Relaxed surfaces of MoTa8SnGa2 (P42/mmc)

Miller indices refer to the conventional cell with roughly a = 5.2 Å, c = 15.5 Å. A slab's termination, or an adsorbate's site, needn't be the most stable one. Unless it was free, the lattice is the bulk crystal's, which may come from another functional.

A (001) slab (4 Ga, 2 Mo, 2 Sn and 16 Ta atoms), relaxed in r2SCAN with the first 8 atoms held:
24
Lattice="5.1951 0 0 0 5.1951 0 0 0 28.9959" pbc="T T F"
Ta 0 0 12.397
Ta 2.598 1.284 13.798
Sn 0 2.598 13.798
Ta 2.598 3.911 13.798
Ta 0 0 15.198
Ga 2.598 0 16.36
Ta 1.31 2.598 16.442
Ta 3.885 2.598 16.442
Ta 0 0 7.524
Ga 0 2.598 8.588
Ta 2.598 1.284 8.758
Ta 2.598 3.912 8.758
Mo 0 0 9.86
Ta 1.311 2.598 11.149
Ta 3.884 2.598 11.149
Ga 2.598 0 11.266
Mo 0 0 17.694
Ta 2.598 1.316 18.94
Ga 0 2.598 18.865
Ta 2.598 3.879 18.94
Ta 0 0 20.304
Ta 1.286 2.598 21.265
Ta 3.909 2.598 21.265
Sn 2.598 0 21.774

A (001) slab (8 Ga, 4 Mo, 4 Sn and 32 Ta atoms), relaxed in r2SCAN with the first 18 atoms held:
48
Lattice="7.3469 0 0 0 7.3469 0 0 0 30.3963" pbc="T T F"
Ta 0 0 12.397
Ta 3.673 3.673 12.397
Ta 4.602 0.929 13.798
Sn 1.837 1.837 13.798
Ta 6.418 2.744 13.798
Ta 0.929 4.602 13.798
Sn 5.51 5.51 13.798
Ta 2.744 6.418 13.798
Ta 0 0 15.198
Ta 3.673 3.673 15.198
Ta 2.763 0.91 16.442
Ga 5.51 1.837 16.36
Ta 0.91 2.763 16.442
Ta 6.436 4.584 16.442
Ga 1.837 5.51 16.36
Ta 4.584 6.436 16.442
Mo 0 0 17.672
Mo 3.673 3.673 17.672
Ta 0 0 7.54
Ga 1.862 1.862 8.609
Ga 5.485 5.485 8.609
Ta 4.663 0.876 8.816
Ta 6.471 2.684 8.816
Ta 0.876 4.663 8.816
Ta 2.684 6.471 8.816
Mo 3.673 3.673 9.781
Mo 0 0 9.883
Ta 2.777 0.923 11.155
Ta 0.923 2.777 11.155
Ta 6.424 4.57 11.155
Ta 4.57 6.424 11.155
Ga 5.5 1.847 11.284
Ga 1.847 5.5 11.284
Ta 4.58 0.901 18.946
Ga 1.814 1.814 18.892
Ta 6.446 2.766 18.946
Ta 0.901 4.58 18.946
Ga 5.533 5.533 18.892
Ta 2.766 6.446 18.946
Ta 3.673 3.673 20.18
Ta 0 0 20.305
Ta 2.802 1.01 21.336
Ta 1.01 2.802 21.336
Ta 6.337 4.545 21.336
Ta 4.545 6.337 21.336
Sn 5.601 1.746 21.832
Sn 1.746 5.601 21.832
Ta 3.673 3.673 22.711

A (100) slab (8 Ga, 4 Mo, 4 Sn and 32 Ta atoms), relaxed in r2SCAN with the first 21 atoms held:
48
Lattice="5.1951 0 0 0 15.4963 0 0 0 25.2638" pbc="T T F"
Ta 1.284 0 11.331
Ta 3.911 0 11.331
Ga 0 2.562 11.331
Ta 1.31 5.104 11.331
Ta 3.885 5.104 11.331
Sn 0 7.748 11.331
Ta 1.31 10.392 11.331
Ta 3.885 10.392 11.331
Ga 0 12.934 11.331
Ta 2.598 2.644 12.619
Ta 2.598 7.748 12.645
Ta 2.598 12.852 12.619
Sn 2.598 0 13.929
Ta 0 1.4 13.929
Mo 0 3.874 13.929
Ga 2.598 5.186 13.929
Ta 0 6.348 13.929
Ta 0 9.149 13.929
Ga 2.598 10.31 13.929
Mo 0 11.622 13.929
Ta 0 14.096 13.929
Ta 2.598 7.748 7.528
Sn 2.598 0 8.525
Ga 2.598 5.205 8.714
Ta 0 6.457 8.749
Ta 0 9.039 8.749
Ga 2.598 10.291 8.714
Ta 0 1.373 8.928
Ta 0 14.124 8.928
Mo 0 3.851 8.999
Mo 0 11.646 8.999
Ta 2.598 2.668 9.855
Ta 2.598 12.828 9.855
Ta 2.598 7.748 9.993
Ta 2.598 2.623 15.257
Ta 2.598 12.874 15.257
Ta 2.598 7.748 15.406
Ta 1.33 5.077 16.391
Ta 3.865 5.077 16.391
Ta 1.33 10.419 16.391
Ta 3.865 10.419 16.391
Ta 1.321 0 16.487
Ta 3.874 0 16.487
Ga 0 2.555 16.548
Ga 0 12.942 16.548
Sn 0 7.748 16.724
Ta 2.598 2.505 17.722
Ta 2.598 12.991 17.722

A (101) slab (12 Ga, 6 Mo, 6 Sn and 48 Ta atoms), relaxed in r2SCAN with the first 28 atoms held:
72
Lattice="5.1951 0 0 0 16.3439 0 0 0 29.2753" pbc="T T F"
Sn 0 4.869 11.974
Sn 2.598 13.041 11.974
Ta 2.598 10.118 12.376
Ta 0 14.369 12.419
Ta 1.31 7.376 12.815
Ta 3.885 7.376 12.815
Mo 0 0.371 13.205
Ta 2.598 4.452 13.22
Ga 2.598 1.614 13.622
Ga 0 9.786 13.622
Ta 0 2.716 13.992
Ta 2.598 15.132 14.057
Ta 1.284 12.216 14.437
Ta 3.911 12.216 14.437
Ta 2.598 9.299 14.817
Ta 0 5.372 14.882
Ga 2.598 6.473 15.251
Ga 0 14.645 15.251
Ta 2.598 3.636 15.654
Mo 0 7.717 15.668
Ta 1.31 0.711 16.059
Ta 3.885 0.711 16.059
Ta 0 10.062 16.455
Ta 2.598 14.313 16.498
Sn 0 3.218 16.9
Sn 2.598 11.39 16.9
Ta 2.598 8.467 17.301
Ta 0 12.718 17.345
Ta 2.598 11.955 7.616
Ta 0 15.805 7.82
Ta 1.355 9.073 8.112
Ta 3.84 9.073 8.112
Ta 2.598 6.456 8.295
Mo 0 1.77 8.519
Ga 2.598 3.208 8.675
Ga 0 11.452 8.773
Ta 2.598 0.379 9.003
Ta 0 4.266 9.159
Ta 1.298 13.91 9.483
Ta 3.897 13.91 9.483
Ta 0 6.957 9.774
Ta 2.598 10.982 9.892
Ga 2.598 8.109 10.446
Ga 0 16.28 10.462
Ta 2.598 5.253 10.59
Mo 0 9.379 10.773
Ta 1.307 2.344 11.112
Ta 3.888 2.344 11.112
Ta 0 11.755 11.592
Ta 2.598 15.951 11.564
Ta 1.313 5.726 17.755
Ta 3.882 5.726 17.755
Mo 0 15.052 18.117
Ta 2.598 2.803 18.236
Ga 0 8.158 18.437
Ga 2.598 16.328 18.461
Ta 0 1.114 18.93
Ta 2.598 13.457 19.01
Ta 1.289 10.578 19.39
Ta 3.906 10.578 19.39
Ta 0 3.681 19.824
Ta 2.598 7.576 19.893
Ga 0 13.012 20.144
Ga 2.598 4.801 20.167
Mo 0 6.217 20.322
Ta 2.598 1.704 20.655
Ta 1.338 15.413 20.811
Ta 3.857 15.413 20.811
Ta 0 8.612 21.105
Ta 2.598 12.435 21.309
Sn 0 1.488 21.879
Sn 2.598 9.633 21.956

A (112) slab (16 Ga, 8 Mo, 8 Sn and 64 Ta atoms), relaxed in r2SCAN:
96
Lattice="7.3469 0 0 0 17.1497 0 0 0 27.557" pbc="T T F"
Ta 1.257 1.255 7.678
Ta 2.417 9.829 7.678
Ta 0.228 8.102 7.937
Ta 3.445 16.677 7.937
Ga 1.839 3.916 7.973
Ta 2.816 7.069 8.015
Ga 1.835 12.491 7.973
Ta 0.858 15.644 8.015
Ta 6.151 3.329 8.587
Ta 4.87 11.904 8.587
Sn 5.516 6.19 8.667
Sn 5.504 14.765 8.667
Mo 3.646 1.796 9.015
Mo 0.028 10.37 9.015
Ta 6.518 0.495 9.128
Ta 4.503 9.07 9.128
Ta 1.052 5.963 9.618
Ta 2.621 14.538 9.618
Ta 3.728 4.16 9.922
Ta 7.292 12.735 9.922
Ga 1.8 0.028 10.105
Ga 1.874 8.603 10.105
Ta 0.78 2.671 10.181
Ta 2.894 11.245 10.181
Ta 6.485 8.207 10.711
Ta 4.535 16.782 10.711
Ta 3.671 6.688 10.974
Ta 0.002 15.263 10.974
Ga 5.478 2.283 11.138
Ga 5.543 10.858 11.138
Ta 6.429 4.997 11.221
Ta 4.591 13.572 11.221
Ta 2.748 1.914 11.87
Ta 0.925 10.489 11.87
Mo 7.279 0.355 12.137
Sn 1.839 4.671 12.127
Mo 3.741 8.93 12.137
Sn 1.834 13.246 12.127
Ta 0.895 7.409 12.448
Ta 2.779 15.984 12.448
Ta 4.61 4.287 12.936
Ta 6.411 12.862 12.936
Ta 0.023 2.609 13.2
Ga 5.523 6.951 13.187
Ta 3.65 11.184 13.2
Ga 5.498 15.526 13.187
Ta 4.539 1.045 13.501
Ta 6.481 9.62 13.501
Ta 2.807 6.663 14.056
Ta 0.866 15.237 14.056
Ga 1.824 0.756 14.37
Ta 7.324 5.098 14.357
Ga 1.849 9.331 14.37
Ta 3.697 13.673 14.357
Ta 2.737 3.42 14.621
Ta 0.936 11.995 14.621
Ta 6.452 0.298 15.109
Ta 4.568 8.873 15.109
Sn 5.507 3.037 15.43
Mo 0.068 7.353 15.42
Sn 5.513 11.611 15.43
Mo 3.606 15.927 15.42
Ta 4.599 5.793 15.687
Ta 6.422 14.368 15.687
Ta 0.918 2.71 16.336
Ta 2.756 11.285 16.336
Ga 1.869 5.424 16.419
Ga 1.804 13.999 16.419
Ta 3.676 1.019 16.583
Ta 7.345 9.594 16.583
Ta 2.812 8.076 16.846
Ta 0.862 16.65 16.846
Ta 6.567 5.037 17.376
Ta 4.453 13.612 17.376
Ga 5.547 7.68 17.452
Ga 5.473 16.255 17.452
Ta 3.619 3.548 17.635
Ta 0.055 12.122 17.635
Ta 6.295 1.745 17.939
Ta 4.725 10.32 17.939
Ta 0.829 7.212 18.429
Ta 2.844 15.787 18.429
Mo 3.701 5.912 18.542
Mo 7.319 14.487 18.542
Sn 1.831 1.518 18.89
Sn 1.843 10.092 18.89
Ta 1.196 4.378 18.97
Ta 2.477 12.953 18.97
Ta 4.531 0.638 19.542
Ta 6.489 9.213 19.542
Ga 5.508 3.791 19.584
Ta 3.902 8.18 19.62
Ga 5.512 12.366 19.584
Ta 7.119 16.755 19.62
Ta 6.09 6.453 19.879
Ta 4.93 15.028 19.879

A (213) slab (20 Ga, 10 Mo, 10 Sn and 80 Ta atoms), relaxed in r2SCAN:
120
Lattice="11.6165 0 0 -2.3233 16.9916 0 0 0 24.5242" pbc="T T F"
Ta 0.289 1.213 7.703
Ta 9.323 11.394 7.738
Ta 2.632 12.705 7.741
Sn 4.487 1.4 7.823
Ta 7.299 6.779 7.827
Sn 3.442 9.872 7.819
Ta 4.715 16.929 7.774
Mo 2.263 5.745 7.93
Ta 0.237 9.874 8.035
Ta 10.869 4.008 8.064
Ta 4.837 4.336 8.053
Ga -0.16 7.055 8.13
Ta 6.371 9.532 8.055
Ga -1.256 15.522 8.136
Ta 7.21 15.489 8.134
Ga 8.093 4.156 8.152
Ga 6.872 12.728 8.195
Ta 1.507 15.335 8.158
Ta 9.408 1.484 8.624
Ta 2.204 3.317 8.617
Ta 0.121 12.867 8.63
Ta 4.813 7.206 8.69
Ta 9.178 8.827 8.687
Mo 4.563 14.593 8.741
Ta 2.26 0.667 9.628
Ta 7.005 2.062 9.633
Ta 2.344 7.767 9.597
Ta 4.577 12.17 9.638
Ta 9.294 13.477 9.647
Mo 9.252 6.435 9.677
Ta 6.323 5.209 10.045
Ta 1.709 10.891 10.013
Ta 0.553 5.217 10.066
Ta 7.512 10.8 10.061
Ta 2.922 16.488 10.068
Ta 8.638 16.495 10.097
Sn -0.004 2.345 10.268
Ga 3.454 5.248 10.292
Ga 6.984 8.012 10.286
Sn -1.193 10.873 10.293
Ga 2.306 13.703 10.277
Ga 5.788 16.56 10.292
Ta 4.618 2.67 10.577
Ta 9.342 4.093 10.645
Ta 4.712 9.615 10.603
Ta 0.024 8.29 10.674
Ta 6.985 14.056 10.695
Mo 0.082 15.374 10.652
Ta 2.349 3.07 11.711
Mo 4.622 7.366 11.717
Ta -0.047 13.089 11.684
Ta 4.62 14.445 11.724
Ta 9.258 1.604 11.761
Ta 9.282 8.65 11.757
Ga 3.472 0.526 12.226
Ta 1.695 6.291 12.235
Ga 2.34 9.021 12.22
Ta 2.94 11.764 12.205
Ta 0.629 0.38 12.29
Ta 6.323 0.514 12.261
Sn 6.97 3.336 12.262
Ga 10.468 6.145 12.298
Ta 7.617 6.157 12.263
Sn 5.808 11.831 12.262
Ta 8.677 11.899 12.319
Ga 9.276 14.642 12.304
Ta -0.025 3.601 12.813
Ta 4.682 5.067 12.763
Ta 6.997 9.218 12.8
Ta 0.047 10.574 12.84
Ta 2.334 15.013 12.767
Mo 6.995 16.297 12.807
Ta 4.631 9.607 13.829
Ta 4.598 2.578 13.879
Ta 9.322 4.001 13.947
Mo -0.082 8.289 13.872
Ta 6.904 14.048 13.921
Ta -0.024 15.372 13.851
Ga 10.486 1.423 14.232
Ga 5.829 7.102 14.233
Ga 9.31 9.959 14.247
Sn 1.193 12.79 14.231
Ga 4.632 15.651 14.238
Sn 2.328 4.326 14.256
Ta 2.978 7.167 14.428
Ta 1.77 1.454 14.458
Ta 7.617 1.462 14.479
Ta 8.694 7.175 14.456
Ta -1.709 12.771 14.511
Ta 4.104 12.863 14.464
Mo 4.688 0.236 14.847
Ta 6.935 4.609 14.891
Ta 0.064 6.004 14.896
Ta 2.323 10.185 14.877
Ta 7.039 11.493 14.886
Ta 9.273 15.896 14.927
Mo 7.054 9.07 15.783
Ta 2.439 14.835 15.837
Ta 6.803 16.457 15.834
Ta 0.12 3.354 15.907
Ta 4.532 5.187 15.9
Ta -0.121 10.796 15.894
Ga 4.745 10.934 16.329
Ga 5.847 2.515 16.372
Ga 1.256 8.14 16.388
Ta 4.407 8.174 16.391
Ta 10.11 8.328 16.366
Ga 0.16 16.607 16.394
Ta 9.103 2.335 16.471
Ta 3.071 2.663 16.461
Ta -0.237 13.789 16.489
Ta 5.245 14.13 16.469
Mo 0.06 0.926 16.594
Sn 9.452 5.271 16.701
Ta 6.902 6.734 16.75
Sn 8.174 13.791 16.705
Ta 4.318 16.884 16.697
Ta 2.034 5.458 16.821
Ta 8.985 10.957 16.783
Ta 2.294 12.269 16.786

A (113) slab (16 Ga, 8 Mo, 8 Sn and 64 Ta atoms), relaxed in r2SCAN with the first 33 atoms held:
96
Lattice="7.3469 0 0 3.6735 19.0154 0 0 0 26.895" pbc="T T F"
Ta 7.347 0.915 11.906
Ta 8.257 8.872 11.94
Ta 8.257 18.389 11.928
Ta 4.602 2.595 11.961
Ta 8.257 5.812 11.999
Mo 3.673 7.342 11.97
Ta 4.602 12.09 11.978
Ta 7.347 13.77 12.033
Ta 4.584 15.311 12.012
Ga 5.51 5.209 12.706
Sn 9.184 11.564 12.718
Ga 5.51 17.919 12.73
Ta 6.436 7.817 13.424
Ta 3.673 9.358 13.403
Ta 10.11 17.316 13.437
Ta 2.744 1.518 13.475
Ta 7.347 3.198 13.53
Ta 2.763 4.739 13.508
Ta 6.418 11.038 13.458
Ta 2.763 14.256 13.496
Mo 7.347 15.786 13.466
Sn 5.51 0.992 14.215
Ga 1.837 7.347 14.227
Ga 5.51 13.652 14.203
Ta 4.584 6.743 14.934
Ta 4.584 16.26 14.921
Ta 7.347 17.802 14.9
Ta 0.929 0.466 14.955
Ta 4.584 3.684 14.992
Mo 7.347 5.213 14.963
Ta 8.276 9.961 14.972
Ta 3.673 11.641 15.026
Ta 8.257 13.182 15.005
Ta 5.982 2.371 7.613
Ta 2.817 6.267 7.621
Ta 7.553 7.25 7.704
Ta 2.397 9.022 7.737
Mo 3.865 0.645 7.808
Ta 10.354 18.679 7.78
Sn 5.494 5.228 8.026
Ga 5.537 17.795 8.341
Ga 9.155 11.594 8.491
Ta 0.762 1.625 8.997
Ta 3.643 2.909 8.954
Ta 1.053 4.858 8.985
Ta 4.486 8.013 9.022
Ta 4.883 10.88 8.985
Mo 7.36 9.316 9.138
Ta 8.215 14.522 9.067
Ta 3.521 15.7 9.115
Ta 8.439 17.439 9.088
Sn 5.504 13.665 9.646
Ga 5.519 0.989 9.905
Ga 1.861 7.373 9.897
Ta 2.783 0.463 10.369
Ta 6.403 3.629 10.361
Ta 3.644 5.307 10.412
Ta 6.474 6.844 10.428
Ta 2.889 9.966 10.448
Mo 3.649 17.833 10.424
Ta 7.292 11.467 10.48
Ta 2.647 13.253 10.481
Ta 6.521 16.337 10.542
Sn 1.825 3.137 11.252
Ga 5.526 9.418 11.309
Ga 9.19 15.798 11.315
Ga 1.858 3.142 15.62
Sn 5.502 9.397 15.63
Ga 9.178 15.791 15.58
Mo 3.636 13.805 16.421
Ta 6.546 15.203 16.432
Ta 9.979 18.309 16.445
Ta 3.624 1.1 16.453
Ta 6.57 2.602 16.476
Ta 2.81 5.711 16.515
Ta 7.343 7.296 16.531
Ta 2.772 8.919 16.49
Ta 6.36 12.033 16.467
Ga 5.553 5.203 17.029
Ga 9.158 11.53 17.077
Sn 5.511 17.906 17.283
Mo 3.693 3.261 17.796
Ta 4.413 10.881 17.829
Ta 8.579 14.134 17.757
Ta 3.497 15.886 17.785
Ta 1.202 1.676 17.942
Ta 8.176 4.556 17.9
Ta 4.794 7.753 17.907
Ta 7.231 9.678 17.886
Ta 8.216 16.955 17.868
Ga 5.496 0.991 18.435
Ga 5.443 13.643 18.37
Sn 1.874 7.491 18.881
Ta 6.069 3.573 19.187
Ta 3.895 5.379 19.203
Ta 6.553 6.333 19.274

A (110) slab (12 Ga, 6 Mo, 6 Sn and 48 Ta atoms), relaxed in r2SCAN with the first 24 atoms held:
72
Lattice="7.3469 0 0 0 15.4963 0 0 0 25.0126" pbc="T T F"
Sn 5.51 0 11.123
Ga 1.837 2.562 11.123
Ga 5.51 5.186 11.123
Sn 1.837 7.748 11.123
Ga 5.51 10.31 11.123
Ga 1.837 12.934 11.123
Ta 2.744 0 12.031
Ta 4.584 2.644 12.05
Ta 2.763 5.104 12.05
Ta 4.602 7.748 12.031
Ta 2.763 10.392 12.05
Ta 4.584 12.852 12.05
Ta 0 1.4 12.96
Mo 0 3.874 12.96
Ta 0 6.348 12.96
Ta 0 9.149 12.96
Mo 0 11.622 12.96
Ta 0 14.096 12.96
Ta 4.602 0 13.889
Ta 2.763 2.644 13.871
Ta 4.584 5.104 13.871
Ta 2.744 7.748 13.889
Ta 4.584 10.392 13.871
Ta 2.763 12.852 13.871
Sn 1.741 0 7.422
Sn 5.606 7.748 7.422
Ga 5.619 2.585 7.748
Ga 1.728 5.164 7.748
Ga 1.728 10.333 7.748
Ga 5.619 12.912 7.748
Ta 6.271 0 8.337
Ta 1.076 7.748 8.337
Ta 1.079 2.621 8.416
Ta 6.268 5.127 8.416
Ta 6.268 10.369 8.416
Ta 1.079 12.875 8.416
Ta 3.661 1.375 9.273
Mo 3.673 3.874 9.31
Ta 3.686 6.373 9.273
Ta 3.686 9.123 9.273
Mo 3.673 11.622 9.31
Ta 3.661 14.121 9.273
Ta 0.862 0 10.199
Ta 6.485 7.748 10.199
Ta 6.541 2.619 10.272
Ta 0.806 5.129 10.272
Ta 0.806 10.368 10.272
Ta 6.541 12.877 10.272
Sn 1.771 0 14.717
Ga 5.543 2.568 14.718
Ga 1.804 5.18 14.718
Sn 5.575 7.748 14.717
Ga 1.804 10.316 14.718
Ga 5.543 12.928 14.718
Ta 0.832 2.565 15.904
Ta 6.515 5.183 15.904
Ta 6.515 10.313 15.904
Ta 0.832 12.931 15.904
Ta 6.391 0 15.987
Ta 0.956 7.748 15.987
Mo 3.673 3.874 16.344
Mo 3.673 11.622 16.344
Ta 3.618 1.371 16.467
Ta 3.729 6.377 16.467
Ta 3.729 9.12 16.467
Ta 3.618 14.125 16.467
Ta 6.018 2.777 17.389
Ta 1.329 4.971 17.389
Ta 1.329 10.526 17.389
Ta 6.018 12.719 17.389
Ta 1.188 0 17.451
Ta 6.159 7.748 17.451

A (116) slab (20 Ga, 10 Mo, 10 Sn and 80 Ta atoms), relaxed in r2SCAN:
120
Lattice="7.3469 0 0 0 26.9431 0 0 0 24.5172" pbc="T T F"
Ta 6.627 3.895 7.716
Ta 4.393 17.367 7.716
Sn 1.794 7.294 7.85
Ta 4.459 8.481 7.757
Ta 6.573 12.863 7.782
Sn 1.879 20.765 7.85
Ta 6.561 21.952 7.757
Ta 4.448 26.335 7.782
Ta 3.847 4.887 8.037
Ta 7.173 18.358 8.037
Ga 1.907 2.854 8.127
Ga 1.766 16.326 8.127
Mo 7.157 0.255 8.207
Ta 7.157 9.459 8.151
Ga 1.805 11.769 8.163
Mo 3.863 13.727 8.207
Ta 3.864 22.93 8.151
Ga 1.869 25.24 8.163
Ta 4.755 2.158 8.629
Ta 6.211 6.71 8.642
Ta 6.265 15.629 8.629
Ta 4.809 20.182 8.642
Ta 4.802 11.154 8.746
Ta 6.218 24.625 8.746
Ta 2.787 0.621 9.579
Ta 0.902 5.159 9.622
Ta 0.886 14.092 9.579
Ta 2.772 18.631 9.622
Ta 2.819 9.633 9.701
Ta 0.854 23.105 9.701
Ta 7.321 2.074 9.974
Ta 3.699 15.546 9.974
Ta 3.686 6.673 10.102
Mo 7.316 11.054 10.109
Ta 7.335 20.144 10.102
Mo 3.704 24.525 10.109
Sn 5.546 4.402 10.266
Ga 5.471 8.848 10.283
Ga 5.574 13.363 10.296
Sn 5.474 17.874 10.266
Ga 5.55 22.32 10.283
Ga 5.446 26.834 10.296
Ta 0.846 8.192 10.645
Ta 2.839 12.646 10.605
Ta 2.828 21.663 10.645
Ta 0.835 26.118 10.605
Ta 2.789 3.705 10.652
Ta 0.885 17.176 10.652
Ta 4.579 2.124 11.724
Ta 4.547 11.071 11.708
Ta 6.442 15.595 11.724
Ta 6.473 24.542 11.708
Ta 6.472 6.659 11.768
Ta 4.548 20.131 11.768
Ga 1.84 5.906 12.234
Ta 0.085 12.569 12.208
Ga 1.834 19.378 12.234
Ta 3.589 26.041 12.208
Sn 1.837 1.4 12.259
Ta 0.085 3.702 12.309
Mo 3.569 8.136 12.259
Ga 1.84 10.365 12.283
Sn 1.837 14.872 12.259
Ta 3.589 17.174 12.309
Mo 0.105 21.607 12.259
Ga 1.834 23.837 12.283
Ta 6.472 9.612 12.75
Ta 4.548 23.084 12.75
Ta 6.442 0.676 12.793
Ta 4.547 5.201 12.809
Ta 4.579 14.148 12.793
Ta 6.473 18.672 12.809
Ta 2.839 3.626 13.912
Ta 0.846 8.08 13.872
Ta 2.789 12.567 13.865
Ta 0.835 17.097 13.912
Ta 2.828 21.551 13.872
Ta 0.885 26.038 13.865
Ga 5.574 2.909 14.221
Ga 5.471 7.423 14.234
Ga 5.446 16.38 14.221
Ga 5.55 20.895 14.234
Sn 5.546 11.869 14.251
Sn 5.474 25.341 14.251
Mo 7.316 5.218 14.408
Ta 3.686 9.599 14.415
Mo 3.704 18.689 14.408
Ta 7.335 23.07 14.415
Ta 3.699 0.726 14.543
Ta 7.321 14.197 14.543
Ta 2.819 6.638 14.816
Ta 0.854 20.11 14.816
Ta 0.886 2.179 14.938
Ta 0.902 11.112 14.895
Ta 2.787 15.651 14.938
Ta 2.772 24.584 14.895
Ta 4.802 5.118 15.771
Ta 6.218 18.589 15.771
Ta 6.265 0.642 15.889
Ta 6.211 9.561 15.875
Ta 4.755 14.114 15.889
Ta 4.809 23.033 15.875
Mo 3.863 2.545 16.31
Mo 7.157 16.016 16.31
Ga 1.805 4.503 16.354
Ta 7.157 6.813 16.367
Ga 1.907 13.418 16.39
Ga 1.869 17.975 16.354
Ta 3.864 20.284 16.367
Ga 1.766 26.889 16.39
Ta 3.847 11.385 16.48
Ta 7.173 24.857 16.48
Ta 6.573 3.408 16.736
Sn 1.794 8.978 16.667
Ta 4.448 16.88 16.736
Sn 1.879 22.45 16.667
Ta 4.459 7.791 16.761
Ta 6.627 12.376 16.802
Ta 6.561 21.262 16.761
Ta 4.393 25.848 16.802

A (203) slab (20 Ga, 10 Mo, 10 Sn and 80 Ta atoms), relaxed in r2SCAN with the first 33 atoms held:
120
Lattice="5.1951 0 0 0 34.6906 0 0 0 26.5216" pbc="T T F"
Ta 0 3.337 11.471
Mo 0 26.562 11.52
Ta 0 15.096 11.569
Ga 0 10.388 12.11
Sn 0 21.934 12.1
Ga 0 33.479 12.091
Ta 0 28.772 12.632
Ta 0 5.839 12.73
Mo 0 17.306 12.681
Ta 1.31 1.059 13.233
Ta 3.885 1.059 13.233
Ta 2.598 4.012 13.247
Ta 2.598 9.737 13.223
Ta 2.598 27.072 13.243
Ga 2.598 6.877 13.252
Ta 1.284 12.677 13.261
Ta 3.911 12.677 13.261
Ta 2.598 15.618 13.298
Ga 2.598 18.478 13.27
Ta 2.598 21.343 13.274
Ta 1.31 24.296 13.288
Ta 3.885 24.296 13.288
Sn 2.598 30.023 13.261
Ta 2.598 32.974 13.278
Mo 0 8.049 13.841
Ta 0 19.515 13.792
Ta 0 31.274 13.89
Sn 0 3.421 14.421
Ga 0 14.967 14.412
Ga 0 26.567 14.43
Ta 0 10.259 14.952
Mo 0 33.484 15.001
Ta 0 22.018 15.05
Sn 0 24.353 7.398
Ga 0 1.23 7.758
Ta 0 8.176 8.266
Ta 0 30.965 8.337
Sn 2.598 32.414 8.335
Mo 0 19.518 8.424
Ta 2.598 0.766 8.604
Ga 2.598 9.374 8.603
Ta 2.598 12.35 8.607
Ga 2.598 20.834 8.602
Ta 2.598 23.935 8.58
Ta 2.598 29.407 8.601
Ta 2.598 6.612 8.707
Ta 2.598 18.037 8.669
Ta 1.35 3.37 8.82
Ta 3.845 3.37 8.82
Ta 1.349 15.064 8.765
Ta 3.846 15.064 8.765
Ta 1.34 26.574 8.79
Ta 3.855 26.574 8.79
Ta 0 21.9 9.167
Ta 0 33.542 9.171
Mo 0 10.273 9.377
Sn 0 5.78 9.755
Ga 0 17.287 9.86
Ga 0 28.808 9.895
Ta 0 12.716 10.082
Ta 0 24.304 10.369
Mo 0 1.033 10.465
Ta 2.598 22.533 10.832
Ta 2.598 5.139 10.896
Ta 1.322 8.136 10.948
Ta 3.873 8.136 10.948
Ta 2.598 10.981 10.866
Ta 2.598 16.771 10.906
Ta 1.304 19.588 10.893
Ta 3.891 19.588 10.893
Ta 2.598 28.281 10.906
Ta 1.277 31.175 10.859
Ta 3.918 31.175 10.859
Ta 2.598 34.091 10.893
Ga 2.598 2.214 11.039
Sn 2.598 13.848 11.024
Ga 2.598 25.371 11.001
Ga 2.598 -0.002 15.492
Sn 2.598 11.509 15.497
Ga 2.598 23.142 15.485
Ta 1.306 5.773 15.625
Ta 3.889 5.773 15.625
Ta 2.598 8.585 15.618
Ta 1.322 17.221 15.57
Ta 3.873 17.221 15.57
Ta 2.598 20.21 15.625
Ta 2.598 25.963 15.634
Ta 2.598 31.798 15.621
Ta 2.598 2.831 15.709
Ta 2.598 14.375 15.654
Ta 1.278 28.866 15.668
Ta 3.917 28.866 15.668
Mo 0 24.317 16.064
Ta 0 1.024 16.314
Ta 0 12.64 16.441
Ga 0 31.238 16.621
Ga 0 8.065 16.67
Sn 0 19.576 16.765
Mo 0 15.083 17.145
Ta 0 3.548 17.279
Ta 0 26.507 17.348
Ta 1.35 21.987 17.702
Ta 3.845 21.987 17.702
Ta 1.36 33.477 17.708
Ta 3.835 33.477 17.708
Ta 1.35 10.294 17.758
Ta 3.845 10.294 17.758
Ta 2.598 18.753 17.816
Ta 2.598 1.385 17.867
Ta 2.598 7.325 17.861
Ta 2.598 13.002 17.918
Ga 2.598 15.986 17.915
Ta 2.598 24.59 17.92
Ta 2.598 30.626 17.898
Ga 2.598 4.54 17.983
Mo 0 5.819 18.111
Sn 2.598 27.632 18.194
Ta 0 29.092 18.191
Ta 0 17.181 18.254
Ga 0 24.127 18.769
